Relaxed structures: Fm-3m CaF2(110) on Fddd Sc2S3(001)

2 cells of CaF2(110) on 1 of Sc2S3(001), with [1-12] along [110]; the film is strained by −3.8% and −4.3% in the plane and +3.6% along its normal. The learned potential PET-MAD placed the film on the substrate, for up to three pairs of terminations. DFT then relaxed up to 6 Å on each side of the interface, with the rest of the substrate held and the rest of the film rigid, and the same atoms of each slab alone.

The strained slab of Fm-3m CaF2(110) alone (20 Ca and 40 F atoms), relaxed in r2SCAN+rVV10:
60
Lattice="6.3706 0 0 2.0897 6.0181 0 0 0 32" pbc="T T F"
F 2.066 1.455 7.047
F 4.201 2.974 7.045
F 6.296 4.465 7.047
F 8.431 5.983 7.045
Ca 6.318 2.215 7.209
Ca 4.178 5.223 7.209
Ca 3.133 2.215 8.984
Ca 7.363 5.224 8.984
F 5.282 1.478 9.071
F 7.354 2.952 9.072
F 3.141 4.487 9.071
F 5.214 5.961 9.072
F 2.101 1.482 11.027
F 4.164 2.95 11.027
F 6.331 4.491 11.027
F 8.394 5.959 11.027
Ca 6.318 2.216 11.055
Ca 4.177 5.225 11.055
F 5.285 1.483 13.017
Ca 3.132 2.217 13.017
F 7.351 2.951 13.018
F 3.144 4.492 13.017
Ca 7.362 5.226 13.017
F 5.21 5.96 13.018
F 2.099 1.483 15.006
Ca 6.317 2.217 15.006
F 4.165 2.951 15.006
F 6.33 4.492 15.006
Ca 4.176 5.226 15.006
F 8.396 5.96 15.006
F 5.285 1.483 16.994
Ca 3.132 2.217 16.994
F 7.351 2.951 16.994
F 3.144 4.492 16.994
Ca 7.362 5.226 16.994
F 5.21 5.96 16.994
F 2.099 1.483 18.983
Ca 6.317 2.217 18.983
F 4.165 2.951 18.983
F 6.33 4.492 18.983
Ca 4.176 5.226 18.983
F 8.396 5.96 18.983
F 5.29 1.484 20.978
Ca 3.133 2.215 20.953
F 7.349 2.949 20.98
F 3.149 4.493 20.978
Ca 7.363 5.224 20.953
F 5.209 5.958 20.98
F 2.097 1.477 22.94
F 4.168 2.95 22.937
F 6.327 4.486 22.94
F 8.399 5.959 22.937
Ca 6.317 2.213 23.03
Ca 4.177 5.222 23.03
Ca 3.133 2.212 24.797
Ca 7.364 5.221 24.797
F 5.251 1.453 24.971
F 7.39 2.973 24.982
F 3.111 4.462 24.971
F 5.25 5.982 24.982
